Relaxed surfaces of Ir2W3O12 (Cmm2)

Miller indices refer to the conventional cell with roughly a = 6.6 Å, b = 6.8 Å, c = 8.9 Å. A slab's termination, or an adsorbate's site, needn't be the most stable one. Unless it was free, the lattice is the bulk crystal's, which may come from another functional.

A (010) slab with O added as an adsorbate (6 Ir, 37 O and 9 W atoms), relaxed in RPBE with the first 34 atoms held:
52
Lattice="6.7295 0 0 0 8.9008 0 0 0 24.6014" pbc="T T F"
O 0 4.481 5.968
O 0 7.499 6.081
O 0 1.481 6.344
W 0 3.151 7.158
O 1.986 2.785 7.374
O 4.743 2.785 7.374
W 0 6.204 7.436
O 1.881 6.147 7.452
O 4.849 6.147 7.452
O 2.099 0.097 7.56
O 4.63 0.097 7.56
Ir 3.365 7.386 7.587
Ir 0 8.873 7.631
W 3.365 1.629 7.776
O 0 4.344 8.555
O 0 7.347 9.032
O 0 1.505 9.076
O 3.365 7.436 9.549
O 3.365 1.583 9.619
O 3.365 4.507 9.785
O 1.318 0.063 11.051
O 5.411 0.063 11.051
W 0 1.546 11.051
O 1.497 2.772 11.051
O 5.232 2.772 11.051
W 3.365 3.207 11.051
O 1.513 6.171 11.051
W 3.365 6.156 11.051
O 5.216 6.171 11.051
Ir 0 7.393 11.051
Ir 3.365 8.866 11.051
O 3.365 4.507 12.317
O 3.365 1.583 12.482
O 3.365 7.436 12.553
O 0 1.531 12.983
O 0 7.384 13.047
O 0 4.507 13.465
Ir 0 0.029 14.414
O 2.031 0.134 14.43
O 4.698 0.134 14.431
Ir 3.365 7.532 14.458
O 1.929 2.963 14.56
O 4.798 2.964 14.56
O 1.883 6.282 14.647
O 4.847 6.283 14.649
W 3.363 1.786 14.708
W 0.001 6.259 14.674
W 6.728 3.263 14.832
O 6.728 1.586 15.637
O 6.729 4.61 16.039
O 0 7.628 15.985
O 3.363 1.544 16.407

A (010) slab (6 Ir, 36 O and 9 W atoms), relaxed in RPBE with the first 34 atoms held:
51
Lattice="6.7295 0 0 0 8.9008 0 0 0 24.6014" pbc="T T F"
O 0 4.481 5.968
O 0 7.499 6.081
O 0 1.481 6.344
W 0 3.151 7.158
O 1.986 2.785 7.374
O 4.743 2.785 7.374
W 0 6.204 7.436
O 1.881 6.147 7.452
O 4.849 6.147 7.452
O 2.099 0.097 7.56
O 4.63 0.097 7.56
Ir 3.365 7.386 7.587
Ir 0 8.873 7.631
W 3.365 1.629 7.776
O 0 4.344 8.555
O 0 7.347 9.032
O 0 1.505 9.076
O 3.365 7.436 9.549
O 3.365 1.583 9.619
O 3.365 4.507 9.785
O 1.318 0.063 11.051
O 5.411 0.063 11.051
W 0 1.546 11.051
O 1.497 2.772 11.051
O 5.232 2.772 11.051
W 3.365 3.207 11.051
O 1.513 6.171 11.051
W 3.365 6.156 11.051
O 5.216 6.171 11.051
Ir 0 7.393 11.051
Ir 3.365 8.866 11.051
O 3.365 4.507 12.317
O 3.365 1.583 12.482
O 3.365 7.436 12.553
O 0 1.506 13.024
O 0 7.351 13.069
O 0 4.35 13.547
W 3.365 1.635 14.324
O 2.1 0.102 14.544
O 4.629 0.102 14.544
Ir 3.365 7.391 14.515
Ir 0 8.877 14.47
O 1.88 6.153 14.65
O 4.849 6.153 14.65
O 1.986 2.791 14.724
O 4.743 2.791 14.724
W 0 6.208 14.665
W 0 3.155 14.944
O 0 1.485 15.758
O 0 7.503 16.021
O 0 4.482 16.135

A (010) slab with CO added as an adsorbate (1 C, 6 Ir, 37 O and 9 W atoms), relaxed in RPBE with the first 34 atoms held:
53
Lattice="6.7295 0 0 0 8.9008 0 0 0 24.6014" pbc="T T F"
O 0 4.481 5.968
O 0 7.499 6.081
O 0 1.481 6.344
W 0 3.151 7.158
O 1.986 2.785 7.374
O 4.743 2.785 7.374
W 0 6.204 7.436
O 1.881 6.147 7.452
O 4.849 6.147 7.452
O 2.099 0.097 7.56
O 4.63 0.097 7.56
Ir 3.365 7.386 7.587
Ir 0 8.873 7.631
W 3.365 1.629 7.776
O 0 4.344 8.555
O 0 7.347 9.032
O 0 1.505 9.076
O 3.365 7.436 9.549
O 3.365 1.583 9.619
O 3.365 4.507 9.785
O 1.318 0.063 11.051
O 5.411 0.063 11.051
W 0 1.546 11.051
O 1.497 2.772 11.051
O 5.232 2.772 11.051
W 3.365 3.207 11.051
O 1.513 6.171 11.051
W 3.365 6.156 11.051
O 5.216 6.171 11.051
Ir 0 7.393 11.051
Ir 3.365 8.866 11.051
O 3.365 4.507 12.317
O 3.365 1.583 12.482
O 3.365 7.436 12.553
O 0 1.523 13.031
O 0.001 7.381 13.045
O 0 4.349 13.557
W 3.365 1.636 14.318
Ir 0 8.883 14.465
O 2.091 0.116 14.555
O 4.638 0.116 14.555
O 1.868 6.103 14.557
O 4.862 6.104 14.558
W 0 6.196 14.567
O 1.989 2.787 14.725
O 4.737 2.789 14.724
Ir 3.365 7.4 14.697
W 0 3.134 14.958
O 6.728 1.472 15.778
O 0 7.447 15.967
O 0 4.422 16.165
C 3.365 7.315 16.53
O 3.365 7.255 17.683
